Relaxed point defects in Na2MgGeO4 (Pc)

Each is one defect in a periodic cell, named by the atoms that it adds and removes. Nearby atoms may have rearranged, and its site needn't be the most stable one. Unless it was free, the lattice is the bulk crystal's, which may come from another functional.

Na in place of one O atom (Ge8Mg8Na17O31, charge +1), loosely relaxed in r2SCAN:
64
Lattice="-5.2929 5.6253 7.1428 5.2929 5.6253 -7.1428 -5.3664 5.6253 -7.0991" pbc="T T T"
Mg -1.115 12.277 -10.688
O -0.565 10.461 -10.368
O -0.378 7.775 -9.179
Ge -0.006 9.49 -8.969
Na 2.517 7.514 -8.928
Na -2.693 7.351 -8.825
Na -2.916 13.269 -8.668
O -3.529 9.462 -8.56
O -0.669 10.097 -7.455
Na -5.198 6.587 -7.122
Na -0.266 6.676 -7.147
Na -5.195 12.138 -7.056
Mg -2.572 10.101 -7.017
O 2.04 6.51 -6.898
O -2.96 12.022 -6.762
O -2.914 6.516 -6.688
Ge 2.612 7.469 -5.536
O -2.88 9.067 -5.419
O -6.276 7.333 -5.336
Na -5.21 9.325 -5.325
Na -0.194 9.358 -5.317
Ge -2.62 13.023 -5.333
Na -5.443 15.06 -5.337
O -6.211 12.862 -5.197
O -0.748 7.196 -5.036
Ge -2.594 7.284 -5.038
O 2.22 6.755 -3.893
O -3.389 12.406 -3.865
Na -2.384 4.372 -3.703
Mg -5.31 12.257 -3.578
Na 2.447 4.354 -3.547
Mg 0.235 6.632 -3.511
Na -2.668 10.254 -3.544
O -5.733 10.365 -3.259
O -0.371 10.417 -3.273
O -0.179 4.733 -3.211
Na -3.937 6.416 -2.393
O -5.808 7.711 -2.041
O -0.441 2.105 -1.941
O 0.036 7.77 -1.926
Ge -5.294 9.423 -1.819
Ge 0.176 9.562 -1.825
Ge 0.087 3.787 -1.714
O -3.527 4.164 -1.743
O -3.53 9.463 -1.611
O -8.76 9.875 -1.576
Na -2.046 7.884 -1.172
O -0.779 10.047 -0.405
O -0.746 4.488 -0.314
O -5.992 10.035 -0.316
Mg -2.674 4.632 -0.025
Mg -2.697 10.305 -0.044
Na -5.488 6.672 0.063
Mg -7.883 10.283 0.092
O -3.122 6.523 0.275
O -3.18 3.529 1.505
O -8.437 9.075 1.524
O -2.966 9.147 1.503
Ge -2.604 7.421 1.743
Na -5.235 9.473 1.755
O -6.158 7.416 2.058
O -3.352 6.865 3.243
Na -2.654 4.672 3.438
Mg -5.269 6.696 3.609

Na in place of one O atom (Ge8Mg8Na17O31, charge +3), loosely relaxed in r2SCAN:
64
Lattice="-5.2929 5.6253 7.1428 5.2929 5.6253 -7.1428 -5.3664 5.6253 -7.0991" pbc="T T T"
O -0.53 10.381 -10.46
O -0.341 7.746 -9.074
Ge -0.063 9.486 -8.982
Na -2.667 7.446 -8.933
Na 2.459 7.439 -8.876
Na -2.889 12.992 -8.718
O -3.563 9.46 -8.619
O -0.748 10.171 -7.514
Na -0.332 6.311 -7.387
Na -5.099 6.633 -7.246
Mg -2.618 10.149 -7.121
O -2.732 6.412 -6.75
O 1.905 6.463 -6.837
O -3.269 11.924 -6.693
Ge 1.487 7.469 -5.483
O -2.814 9.065 -5.473
Na -0.21 9.89 -5.364
Na -4.922 10.248 -5.421
Ge -2.296 7.391 -5.345
Ge -2.729 12.909 -5.307
Na -5.501 14.928 -5.317
O -0.411 7.378 -5.24
O -6.23 12.727 -5.081
Na -6.799 8.149 -3.983
O 1.894 6.881 -3.871
O -2.756 6.636 -3.809
O -3.448 12.262 -3.821
Na -2.383 4.28 -3.665
Na 2.531 4.652 -3.585
Na -2.545 10.22 -3.49
Mg -5.35 12.207 -3.458
Mg -0.09 6.616 -3.37
O -0.244 4.703 -3.244
O -5.839 10.262 -3.221
O -0.303 10.435 -3.2
Mg -4.456 6.102 -2.968
O -5.456 7.602 -2.223
O -0.532 2.131 -1.923
O -0.342 7.813 -1.899
O -3.629 4.413 -1.779
Ge -5.199 9.335 -1.82
Ge 0.048 3.799 -1.733
Ge 0.104 9.526 -1.735
Na -2.532 7.618 -1.566
O -3.481 9.645 -1.586
O -8.79 9.59 -1.539
O -0.752 4.486 -0.3
O -6.021 9.711 -0.298
O -0.677 10.23 -0.298
Mg -2.69 4.651 -0.032
Na -5.373 6.742 -0.018
Na -0.113 6.676 -0.026
Mg -2.614 10.29 0.032
Mg -7.903 10.053 0.093
O -3.114 6.514 0.362
O -3.243 3.503 1.517
O -8.473 8.987 1.605
O -2.892 9.154 1.573
Ge -2.6 7.42 1.806
Na -5.192 9.247 1.81
O -6.259 7.165 1.998
O -3.441 6.919 3.279
Na -2.915 4.778 3.529
Mg -5.344 6.724 3.644

Na in place of one O atom (Ge8Mg8Na17O31, charge +2, atomic moments summing to 0.6 μB), loosely relaxed in r2SCAN:
64
Lattice="-5.2929 5.6253 7.1428 5.2929 5.6253 -7.1428 -5.3664 5.6253 -7.0991" pbc="T T T"
Mg -1.087 12.257 -10.656
O -0.533 10.448 -10.358
O -0.397 7.762 -9.172
Ge -0.004 9.471 -8.957
Na -2.709 7.347 -8.883
Na 2.517 7.499 -8.919
Na -2.921 13.28 -8.695
O -3.529 9.459 -8.59
O -0.682 10.072 -7.44
Na -5.279 6.568 -7.167
Na -0.167 6.658 -7.187
Mg -2.587 10.149 -7.068
Na -5.176 12.139 -7.068
O 2.085 6.511 -6.888
O -2.954 12.047 -6.777
O -2.976 6.504 -6.723
Ge 2.672 7.457 -5.521
O -2.954 9.113 -5.44
O -6.219 7.309 -5.305
Ge -2.531 7.396 -5.252
Na -5.302 9.375 -5.334
Na -0.086 9.433 -5.317
Ge -2.635 13.04 -5.338
Na -5.457 15.048 -5.341
O -6.236 12.833 -5.22
O -0.764 7.228 -5.049
O 2.233 6.741 -3.896
O -3.408 12.433 -3.871
Na -2.384 4.205 -3.638
Na 2.471 4.351 -3.572
Mg -5.327 12.262 -3.588
Mg 0.254 6.628 -3.513
Na -2.698 10.285 -3.528
O -0.403 10.42 -3.286
O -0.208 4.752 -3.222
O -5.712 10.363 -3.25
Na -3.906 6.442 -2.113
O -0.463 2.125 -1.958
O -5.816 7.707 -2.013
O 0.029 7.776 -1.955
Ge -5.289 9.415 -1.811
Ge 0.164 9.567 -1.845
Ge 0.084 3.799 -1.731
O -3.527 4.138 -1.709
O -3.522 9.408 -1.61
O -8.776 9.892 -1.586
Na -1.963 7.939 -1.003
O -0.792 10.031 -0.418
O -0.728 4.499 -0.32
O -5.982 10.064 -0.315
Mg -2.649 4.614 -0.012
Mg -2.707 10.295 -0.047
Na -5.537 6.665 0.095
Mg -7.881 10.253 0.073
O -3.155 6.499 0.261
O -3.118 3.518 1.531
O -8.448 9.096 1.523
O -2.975 9.122 1.487
Ge -2.631 7.394 1.737
Na -5.241 9.457 1.759
O -6.179 7.432 2.066
O -3.376 6.839 3.232
Na -2.627 4.679 3.454
Mg -5.29 6.698 3.606

Na in place of one Ge atom (Ge7Mg8Na17O32, charge -3), relaxed in r2SCAN:
64
Lattice="-5.2929 5.6253 7.1428 5.2929 5.6253 -7.1428 -5.3664 5.6253 -7.0991" pbc="T T T"
O -0.516 10.334 -10.383
O -0.397 7.756 -9.144
Na 2.582 7.447 -8.857
Na -2.703 7.54 -8.86
Ge 0.028 9.473 -8.93
Na -2.708 13.002 -8.884
O -3.563 9.664 -8.671
O -0.728 10.184 -7.499
O -3.195 6.361 -7.167
Na -0.199 6.591 -7.203
Na -5.342 6.625 -7.068
Mg -2.651 10.296 -7.055
Na -5.311 12.208 -7.075
O 2.229 6.471 -6.811
O -3.015 12.24 -6.823
O -3.089 9.555 -5.439
Na -2.59 7.417 -5.341
Ge 2.579 7.385 -5.309
Na -5.26 9.307 -5.261
Na -0.259 9.387 -5.33
Ge -2.574 13.055 -5.312
Na -5.281 15.105 -5.298
O -0.381 7.244 -5.224
O -6.295 7.254 -5.103
O -6.185 12.941 -5.126
O 2.021 6.696 -3.773
O -3.357 12.461 -3.83
Na 2.612 4.583 -3.581
Na -2.664 4.693 -3.54
Mg -5.302 6.632 -3.512
O -3.454 6.666 -3.504
Mg 0.043 6.653 -3.542
Na -2.661 10.224 -3.497
Mg -5.276 12.271 -3.54
O -0.393 4.752 -3.184
O -5.765 10.419 -3.176
O -0.363 10.41 -3.141
O -0.421 2.142 -1.95
O -5.809 7.758 -1.96
O -0.387 7.694 -1.913
Ge -5.29 9.434 -1.764
Ge 0.048 3.844 -1.73
Na -2.666 7.464 -1.706
Ge 0.076 9.402 -1.737
O -8.827 9.4 -1.554
O -3.508 3.913 -1.543
O -3.534 9.599 -1.533
O -0.739 4.47 -0.267
O -6.022 10.006 -0.266
O -0.725 10.032 -0.278
Na -5.352 6.69 -0.01
Mg -7.962 10.219 -0.002
Mg -2.659 4.564 0.07
Mg -2.637 10.228 0.054
O -3.069 6.461 0.392
O -3.069 3.505 1.647
O -8.288 9.146 1.649
O -3.07 9.117 1.604
Ge -2.587 7.419 1.808
Na -5.414 9.548 1.849
O -6.103 7.289 2.048
O -3.319 6.794 3.294
Na -2.691 4.596 3.609
Mg -5.237 6.659 3.665

Na in place of one Ge atom (Ge7Mg8Na17O32, charge -2, atomic moments summing to 0.8 μB), loosely relaxed in r2SCAN:
64
Lattice="-5.2929 5.6253 7.1428 5.2929 5.6253 -7.1428 -5.3664 5.6253 -7.0991" pbc="T T T"
O -0.491 10.358 -10.373
O -0.398 7.763 -9.133
Na -2.698 7.537 -8.886
Na 2.585 7.456 -8.856
Ge 0.028 9.477 -8.919
Na -2.718 13.008 -8.887
O -3.562 9.656 -8.672
O -0.735 10.167 -7.481
O -3.161 6.36 -7.154
Na -0.156 6.583 -7.217
Na -5.337 6.62 -7.083
Mg -2.656 10.291 -7.065
Na -5.334 12.229 -7.083
O 2.235 6.474 -6.797
O -3.042 12.217 -6.811
Na -2.631 7.425 -5.353
O -3.093 9.538 -5.427
Ge 2.65 7.397 -5.324
Na -5.294 9.361 -5.261
Na -0.24 9.399 -5.324
Ge -2.59 13.052 -5.311
Na -5.303 15.079 -5.292
O -0.462 7.219 -5.214
O -6.237 7.269 -5.106
O -6.191 12.931 -5.12
O 1.995 6.721 -3.82
O -3.368 12.458 -3.828
Na 2.622 4.593 -3.58
Na -2.665 4.65 -3.545
Mg -5.305 6.643 -3.5
Mg 0.036 6.633 -3.515
O -3.431 6.655 -3.52
Na -2.664 10.265 -3.483
Mg -5.285 12.275 -3.532
O -0.398 4.744 -3.19
O -5.762 10.416 -3.17
O -0.371 10.405 -3.156
O -5.794 7.755 -1.954
O -0.41 2.134 -1.947
O -0.396 7.707 -1.929
Ge -5.284 9.437 -1.757
Ge 0.048 3.84 -1.733
Na -2.67 7.466 -1.683
Ge 0.07 9.414 -1.743
O -8.832 9.426 -1.557
O -3.507 3.936 -1.545
O -3.527 9.595 -1.534
O -0.731 4.471 -0.269
O -6.013 10.013 -0.258
O -0.715 10.047 -0.278
Na -5.353 6.68 0.003
Mg -7.947 10.189 0
Mg -2.652 4.574 0.069
Mg -2.631 10.224 0.056
O -3.071 6.464 0.391
O -3.073 3.494 1.636
O -8.301 9.144 1.643
O -3.059 9.12 1.61
Ge -2.591 7.417 1.811
Na -5.393 9.495 1.85
O -6.122 7.276 2.044
O -3.328 6.79 3.294
Na -2.689 4.601 3.598
Mg -5.244 6.656 3.656

Mg in place of one O atom (Ge8Mg9Na16O31, charge +2), loosely relaxed in r2SCAN:
64
Lattice="-5.2929 5.6253 7.1428 5.2929 5.6253 -7.1428 -5.3664 5.6253 -7.0991" pbc="T T T"
O -0.435 10.491 -10.283
Na -3.229 12.225 -9.104
Na -2.819 7.754 -8.983
O -0.508 7.83 -9.038
Na 2.707 7.58 -8.928
Ge 0.006 9.527 -8.845
O -3.553 9.954 -8.706
O -0.727 10.198 -7.377
Na 0.086 6.746 -7.107
Mg -2.625 10.328 -7.017
O 2.412 6.556 -6.917
O -2.942 12.354 -6.815
O -3.093 9.219 -5.515
Ge -2.851 7.421 -5.403
Ge 2.654 7.44 -5.378
Na -0.146 9.384 -5.284
Na -5.328 15.14 -5.253
O -1.05 7.255 -5.218
Na -5.381 9.447 -5.236
Ge -2.584 13.093 -5.183
O -6.128 13.043 -5.083
O -6.272 7.356 -4.976
O 1.744 6.608 -4.121
O -3.407 12.457 -3.79
Na 2.718 4.577 -3.717
O -3.466 7.02 -3.731
Mg -0.14 6.688 -3.636
Na -2.808 4.801 -3.507
Na -2.68 10.215 -3.504
Mg -5.358 12.367 -3.454
Mg -5.373 6.783 -3.372
O -0.556 4.835 -3.153
O -0.288 10.413 -3.153
O -5.757 10.468 -3.175
O -0.146 7.756 -1.96
O -0.145 2.192 -1.95
O -6.017 7.885 -1.755
Ge 0.062 3.951 -1.745
Na -2.55 7.524 -1.707
Ge 0.16 9.493 -1.703
Ge -5.315 9.576 -1.73
O -3.524 3.989 -1.539
O -3.579 9.587 -1.503
O -8.74 9.717 -1.306
Mg -7.448 8.47 -0.441
O -0.67 10.099 -0.265
O -0.696 4.444 -0.229
O -6.195 10.138 -0.247
Na -0.348 1.119 0.024
Mg -2.6 10.248 0.038
Mg -2.622 4.59 0.069
Na -5.141 6.606 0.108
Na -0.072 6.638 0.056
O -2.903 6.507 0.331
Mg -8.03 10.777 0.287
O -8.198 9.191 1.51
O -3.127 3.513 1.624
O -3.066 9.133 1.557
Ge -2.522 7.456 1.783
Na -5.331 9.526 1.928
O -6.121 7.329 2.064
O -3.259 6.807 3.257
Na -2.691 4.619 3.592
Mg -5.157 6.675 3.634

Mg in place of one O atom (Ge8Mg9Na16O31, charge +4), loosely relaxed in r2SCAN:
64
Lattice="-5.2929 5.6253 7.1428 5.2929 5.6253 -7.1428 -5.3664 5.6253 -7.0991" pbc="T T T"
Mg -1.021 11.977 -10.417
O -0.916 10.133 -9.991
O -0.463 7.371 -9.006
Na -2.803 7.398 -8.929
Na 2.527 7.406 -8.818
Ge -0.252 9.093 -8.734
Na -3.046 13.263 -8.691
O 1.446 9.495 -8.582
O -3.689 9.502 -8.496
Na 0.178 6.317 -7.093
Na -5.215 6.673 -7.139
O -1.175 9.272 -7.106
Mg -2.922 10.276 -6.952
O -2.793 6.593 -6.801
O 2.377 6.5 -6.708
O -3.106 12.156 -6.75
Ge -1.957 7.899 -6.018
Na -6.05 10.356 -5.539
Ge 2.881 7.475 -5.348
O -3.161 9.027 -5.288
Ge -2.616 13.102 -5.306
Na -5.441 14.926 -5.198
O -0.54 7.415 -5.147
Na 0.284 9.618 -5.149
O -6.242 12.629 -5.106
O -5.991 7.248 -5.034
Mg -4.684 8.402 -4.206
O 2.345 6.779 -3.755
O -3.365 12.481 -3.829
Na 2.267 4.331 -3.532
Mg 0.261 6.684 -3.548
Na -2.513 10.424 -3.5
Mg -5.23 12.163 -3.514
Na -2.589 4.321 -3.401
O -0.208 4.79 -3.365
O -5.452 10.134 -3.378
Na -7.953 10.381 -3.447
O -0.34 10.488 -3.184
O -5.175 7.657 -2.316
O -0.559 2.211 -1.969
O -0.144 7.834 -2.03
Ge -0.036 3.896 -1.82
Ge -5.069 9.394 -1.76
Ge 0.164 9.58 -1.758
Na -2.457 7.535 -1.51
O -3.353 9.681 -1.536
O -8.746 9.794 -1.517
O -0.941 4.783 -0.594
O -5.989 9.807 -0.342
O -0.555 10.094 -0.228
Mg -2.788 4.622 -0.06
Na -5.357 6.815 -0.056
Na 0.009 6.831 -0.069
Mg -7.871 10.27 0.118
Mg -2.441 10.255 0.09
O -3.2 6.457 0.387
O -2.752 3.577 1.64
O -2.894 9.094 1.561
O -8.365 9.187 1.663
Ge -2.623 7.363 1.806
Na -5.253 9.323 1.785
O -6.16 7.267 1.966
O -3.409 6.854 3.294
Mg -5.321 6.75 3.632

Mg in place of one O atom (Ge8Mg9Na16O31, charge -2), relaxed in r2SCAN:
64
Lattice="-5.2929 5.6253 7.1428 5.2929 5.6253 -7.1428 -5.3664 5.6253 -7.0991" pbc="T T T"
O -0.571 10.411 -10.693
O -0.264 7.702 -9.081
Ge -0.048 9.501 -9.077
Na -2.544 7.554 -8.852
Na -2.751 13.082 -8.935
Na 2.449 7.513 -8.741
O -3.686 9.48 -8.473
O -0.802 10.194 -7.61
Na -5.079 6.664 -7.195
Mg -2.653 10.258 -7.054
O -2.808 6.483 -6.96
Na -0.114 6.719 -6.991
O -3.082 12.173 -6.819
O 2.391 6.37 -6.577
O 1.849 9.195 -5.587
Mg 3.807 5.232 -5.369
O -2.892 9.3 -5.428
Ge -2.929 7.391 -5.275
Na -5.259 9.387 -5.311
Na -0.374 9.407 -5.325
Ge -2.488 12.982 -5.34
Na -4.865 14.751 -5.344
Ge 2.775 7.666 -5.151
O -1.077 7.292 -5.104
O -6.153 12.944 -5.11
O -3.347 12.478 -3.858
O 1.765 6.829 -3.85
Mg -4.99 6.644 -3.629
Na -2.548 10.337 -3.556
Na -2.529 4.532 -3.511
O -3.06 6.625 -3.515
Mg -0.181 6.727 -3.525
Mg -5.271 12.246 -3.524
Na 2.123 4.661 -3.347
O -5.852 10.394 -3.275
O -0.291 4.744 -3.16
O -0.324 10.433 -3.058
O -5.725 7.703 -2.103
O -0.547 2.113 -1.943
Ge -5.276 9.409 -1.911
O -0.365 7.76 -1.835
O -3.5 9.514 -1.788
Ge -0.069 3.802 -1.657
O -3.583 4.08 -1.619
Na -2.595 7.462 -1.614
Ge 0.061 9.467 -1.61
O -8.829 9.567 -1.403
O -5.791 10.02 -0.316
O -0.883 4.457 -0.223
Mg -2.897 10.195 -0.152
Na -5.337 6.654 -0.093
O -0.798 10.093 -0.117
Na -0.017 6.536 0.021
Mg -7.723 10.255 0.031
Mg -2.823 4.66 0.083
O -3.087 6.607 0.421
O -7.952 9.132 1.624
O -2.921 9.31 1.654
Ge -2.549 7.523 1.855
Na -5.409 9.381 1.861
O -6.028 7.119 1.992
O -3.312 6.944 3.358
Na -2.841 4.651 3.557
Mg -5.225 6.672 3.684

Mg in place of one O atom (Ge8Mg9Na16O31, charge +3, atomic moments summing to 0.6 μB), loosely relaxed in r2SCAN:
64
Lattice="-5.2929 5.6253 7.1428 5.2929 5.6253 -7.1428 -5.3664 5.6253 -7.0991" pbc="T T T"
O -0.459 10.473 -10.254
Na -2.813 7.796 -9.081
Na -3.305 12.227 -9.111
O -0.528 7.814 -9.023
Na 2.714 7.608 -8.935
Ge -0.018 9.511 -8.816
O -3.553 9.96 -8.706
O -0.747 10.163 -7.334
Na 0.142 6.715 -7.156
Mg -2.638 10.365 -7.025
O 2.443 6.554 -6.933
O -2.962 12.377 -6.821
O -3.156 9.282 -5.471
Ge 2.688 7.436 -5.394
O -1.102 7.184 -5.291
Na -0.046 9.408 -5.284
Ge -2.833 7.571 -5.211
Na -5.494 9.492 -5.23
Ge -2.594 13.12 -5.19
Na -5.362 15.123 -5.244
O -6.128 13.018 -5.087
O -6.234 7.325 -4.993
O 1.737 6.625 -4.152
O -3.412 12.497 -3.788
Na 2.71 4.598 -3.73
Mg -0.134 6.658 -3.659
O -3.488 6.954 -3.693
Na -2.819 4.72 -3.47
Mg -5.359 12.373 -3.451
Na -2.656 10.35 -3.45
Mg -5.431 6.752 -3.343
O -0.558 4.825 -3.175
O -0.282 10.405 -3.164
O -5.746 10.473 -3.161
O -0.122 2.192 -1.961
O -0.146 7.759 -2.006
Ge 0.065 3.952 -1.758
O -6.001 7.879 -1.762
Na -2.538 7.529 -1.661
Ge 0.169 9.493 -1.71
Ge -5.294 9.566 -1.732
O -3.551 3.979 -1.508
O -3.558 9.58 -1.517
O -8.731 9.731 -1.291
Mg -7.431 8.445 -0.475
O -0.658 10.09 -0.271
O -0.694 4.452 -0.249
O -6.166 10.12 -0.239
Na -0.413 1.105 -0.028
Na -0.089 6.651 0.042
Mg -2.588 10.237 0.037
Mg -2.614 4.599 0.063
Na -5.144 6.582 0.116
O -2.908 6.508 0.32
Mg -7.962 10.723 0.298
O -8.208 9.224 1.536
O -3.06 3.518 1.632
O -3.043 9.131 1.558
Ge -2.519 7.447 1.776
Na -5.295 9.474 1.928
O -6.136 7.321 2.054
O -3.272 6.787 3.233
Na -2.676 4.629 3.607
Mg -5.16 6.673 3.619

Mg in place of one Na atom (Ge8Mg9Na15O32, charge +1), relaxed in r2SCAN:
64
Lattice="-5.2929 5.6253 7.1428 5.2929 5.6253 -7.1428 -5.3664 5.6253 -7.0991" pbc="T T T"
O -0.476 10.392 -10.317
O -0.426 7.757 -9.073
Na 2.561 7.477 -8.896
Ge 0.016 9.471 -8.872
Na -2.758 13.089 -8.854
Na -2.713 7.457 -8.847
O -3.534 9.575 -8.623
O -0.719 10.091 -7.381
Na -0.016 6.628 -7.153
Na -5.369 12.247 -7.092
Mg -2.632 10.228 -7.041
O 2.25 6.485 -6.835
O -3.378 6.464 -6.723
O -3.065 12.115 -6.744
O -3.072 9.099 -5.502
Ge 2.699 7.381 -5.371
O -6.153 7.157 -5.288
Ge -2.701 7.379 -5.299
Na -5.396 9.43 -5.254
Na -0.068 9.355 -5.299
Ge -2.633 13.062 -5.297
Na -5.412 15.033 -5.256
O -0.946 7.139 -5.158
O -6.206 12.901 -5.113
O 1.948 6.744 -3.898
O -3.429 6.76 -3.817
O -3.392 12.421 -3.829
Na -2.729 10.251 -3.551
Na -2.702 4.605 -3.545
Na 2.614 4.568 -3.547
Mg -5.347 6.637 -3.521
Mg 0.001 6.612 -3.514
Mg -5.313 12.295 -3.504
O -5.739 10.406 -3.201
O -0.426 10.408 -3.242
O -0.394 4.69 -3.145
O -5.762 7.765 -1.982
O -0.404 7.79 -1.954
Ge -5.301 9.471 -1.753
Ge 0.057 9.503 -1.797
O -0.289 2.01 -1.716
Ge 0.079 3.802 -1.675
Na -2.749 7.438 -1.721
O -3.536 9.58 -1.551
O -3.514 3.976 -1.548
O -8.852 9.623 -1.547
O -6.069 10.126 -0.288
O -0.652 10.321 -0.339
O -0.713 4.452 -0.24
Mg -0.019 0.958 0.021
Na -5.388 6.658 0.042
Mg -2.622 10.224 0.017
Mg -2.644 4.603 0.062
Mg -7.983 10.223 0.073
O -3.089 6.481 0.382
O -2.987 3.476 1.633
O -8.399 9.14 1.631
O -2.988 9.147 1.588
Ge -2.6 7.423 1.811
Na -5.326 9.456 1.824
O -6.167 7.352 2.082
O -3.36 6.834 3.305
Na -2.657 4.659 3.56
Mg -5.271 6.677 3.656

Ge in place of one O atom (Ge9Mg8Na16O31, charge +2), relaxed in r2SCAN:
64
Lattice="-5.2929 5.6253 7.1428 5.2929 5.6253 -7.1428 -5.3664 5.6253 -7.0991" pbc="T T T"
Mg -1.198 12.245 -10.766
O -0.002 10.744 -10.313
O -0.479 7.89 -9.237
Na 2.602 7.336 -8.861
Ge 0.135 9.499 -8.891
Na -2.715 7.445 -8.823
Na -3.065 13.202 -8.699
O -3.536 9.529 -8.559
O -0.666 10.185 -7.492
Na -5.223 6.588 -7.17
Na -0.358 6.656 -7.149
Mg -2.577 10.17 -7.039
Na -5.228 12.165 -7.008
O -2.939 6.479 -6.767
O 1.906 6.456 -6.849
O -2.979 12.066 -6.768
Ge 2.527 7.453 -5.543
O -2.955 9.089 -5.467
O -6.358 7.285 -5.397
Na -5.337 15.1 -5.371
Na -5.296 9.325 -5.334
Na -0.228 9.37 -5.305
Ge -2.586 13.041 -5.34
Ge -2.73 7.317 -5.175
O -6.171 12.974 -5.157
O -0.932 7.171 -4.972
O 2.17 6.718 -3.875
O -3.359 12.458 -3.855
Na 2.178 4.352 -3.578
Na -2.64 10.3 -3.597
Mg -5.282 12.326 -3.576
Na -2.335 4.069 -3.533
Mg 0.13 6.625 -3.483
O -5.704 10.417 -3.291
O -0.383 10.433 -3.27
O -0.193 4.718 -3.201
Ge -3.889 6.518 -2.776
O -5.48 7.683 -2.336
O -0.436 2.13 -1.936
O -0.053 7.768 -1.915
Ge -5.186 9.467 -1.901
Ge 0.13 9.554 -1.823
Ge 0.075 3.809 -1.675
O -3.411 3.856 -1.577
O -3.447 9.537 -1.639
O -8.788 9.791 -1.597
Na -2.127 7.786 -1.071
O -6.006 9.889 -0.407
O -0.758 10.094 -0.381
O -0.727 4.505 -0.263
Mg -2.65 4.628 0.042
Na -5.339 6.722 0.045
Mg -7.888 10.226 0.035
Mg -2.668 10.3 -0.007
O -3.096 6.47 0.467
O -2.987 9.162 1.527
O -3.233 3.515 1.566
O -8.359 9.115 1.555
Na -5.293 9.463 1.715
Ge -2.572 7.455 1.842
O -6.126 7.385 2.041
O -3.323 6.933 3.349
Na -2.675 4.718 3.461
Mg -5.246 6.71 3.619

Ge in place of one O atom (Ge9Mg8Na16O31, charge +4), loosely relaxed in r2SCAN:
64
Lattice="-5.2929 5.6253 7.1428 5.2929 5.6253 -7.1428 -5.3664 5.6253 -7.0991" pbc="T T T"
Mg -1.122 11.961 -10.382
O -0.767 10.127 -10.278
O -0.42 7.503 -9.04
Na 2.56 7.459 -8.879
Ge -0.121 9.255 -8.865
Na -2.747 7.39 -8.837
Na -2.935 13.313 -8.67
O -3.632 9.5 -8.56
O -0.841 9.835 -7.336
Na -5.29 12.389 -7.155
Mg -2.719 10.279 -7.097
Na 0.116 6.611 -7.046
O -3.074 12.135 -6.779
O 2.455 6.529 -6.708
O -3.054 6.532 -6.641
Na -5.83 10.192 -5.597
Ge -2.425 7.643 -5.496
O -3.269 9.217 -5.438
Ge 2.846 7.549 -5.345
Na 0.123 9.628 -5.269
Ge -2.605 13.046 -5.318
Na -5.444 14.885 -5.239
O -6.245 12.482 -5.111
O -0.783 7.445 -5.02
O -5.964 7.459 -4.929
Ge -4.536 8.204 -3.945
O 2.316 6.794 -3.798
O -3.352 12.406 -3.843
Na 2.342 4.203 -3.567
Na -2.531 4.361 -3.515
Mg 0.261 6.669 -3.509
Mg -5.218 12.178 -3.508
O -0.178 4.777 -3.395
O -5.315 9.913 -3.387
Na -2.542 10.382 -3.429
O -0.337 10.464 -3.216
O -0.515 2.198 -1.973
O -5.672 7.685 -2.021
O -0.105 7.826 -2.001
Ge 0.01 3.884 -1.844
Ge 0.181 9.579 -1.777
O -3.673 3.912 -1.639
Ge -5.165 9.368 -1.592
Na -2.387 7.482 -1.462
O -3.426 9.527 -1.463
O -8.729 9.832 -1.543
O -0.896 4.761 -0.614
O -6.012 10.131 -0.292
O -0.573 10.11 -0.27
Mg -2.761 4.631 -0.126
Na 0.007 1.065 -0.038
Na -5.432 6.472 0.011
Mg -2.457 10.235 0.087
Mg -7.939 10.256 0.144
O -3.221 6.434 0.379
O -2.829 9.045 1.536
O -2.831 3.614 1.597
O -8.385 9.122 1.635
Na -5.209 9.302 1.745
Ge -2.607 7.307 1.794
O -6.146 7.273 1.976
O -3.38 6.896 3.324
Na -2.675 4.769 3.566
Mg -5.293 6.741 3.628

Ge in place of one O atom (Ge9Mg8Na16O31, charge -2), loosely relaxed in r2SCAN:
64
Lattice="-5.2929 5.6253 7.1428 5.2929 5.6253 -7.1428 -5.3664 5.6253 -7.0991" pbc="T T T"
O -0.403 10.414 -10.43
Na -2.429 7.833 -9.255
O -0.133 7.793 -9.149
Ge 0.109 9.547 -8.954
Na 2.348 7.557 -8.941
Na -2.661 12.761 -8.856
O -3.593 9.77 -8.787
O -3.535 14.76 -8.526
O -0.756 10.127 -7.531
Ge -3.459 6.579 -7.164
Na -0.295 6.603 -7.09
Mg -2.67 10.082 -7.078
Na -5.316 12.218 -7.038
O 2.201 6.509 -6.761
O -3.058 11.995 -6.734
Na -5.186 15.103 -5.364
Ge -2.6 7.535 -5.299
Ge 2.552 7.488 -5.285
Na -5.187 9.313 -5.28
O -2.834 9.368 -5.295
Na -0.205 9.581 -5.274
Ge -2.54 12.804 -5.24
O -6.177 12.962 -5.059
O -6.36 7.385 -5.019
O -0.798 7.436 -5.027
O 1.848 6.795 -3.828
O -3.365 12.201 -3.799
Na 2.654 4.741 -3.676
O -3.31 6.997 -3.693
Na -2.692 4.786 -3.646
Mg -5.224 6.691 -3.614
Mg -0.055 6.697 -3.456
Mg -5.274 12.185 -3.515
Na -2.473 10.19 -3.34
O -0.482 4.824 -3.184
O -5.818 10.342 -3.132
O -0.202 10.347 -3.033
O -0.665 2.252 -2.092
O -5.703 7.654 -1.964
Ge 0.009 3.864 -1.762
O -0.486 7.667 -1.841
Ge -5.279 9.365 -1.739
O -3.446 4.167 -1.583
Na -2.707 7.452 -1.641
Ge 0.081 9.335 -1.595
O -3.532 9.563 -1.542
O -0.676 4.454 -0.221
O -5.907 9.843 -0.153
O -0.875 9.956 -0.236
Na -0.716 1.041 -0.077
Na -5.311 6.62 0.022
Mg -2.593 4.62 0.091
Mg -7.846 9.909 0.1
Mg -2.781 10.19 0.105
O -3.029 6.495 0.389
O -3.185 3.565 1.62
O -3.133 9.106 1.68
Ge -2.577 7.422 1.828
O -8.164 8.919 1.769
Na -5.471 9.253 2.004
O -6.077 6.964 2.091
O -3.306 6.758 3.289
Na -2.796 4.563 3.765
Mg -5.182 6.611 3.795
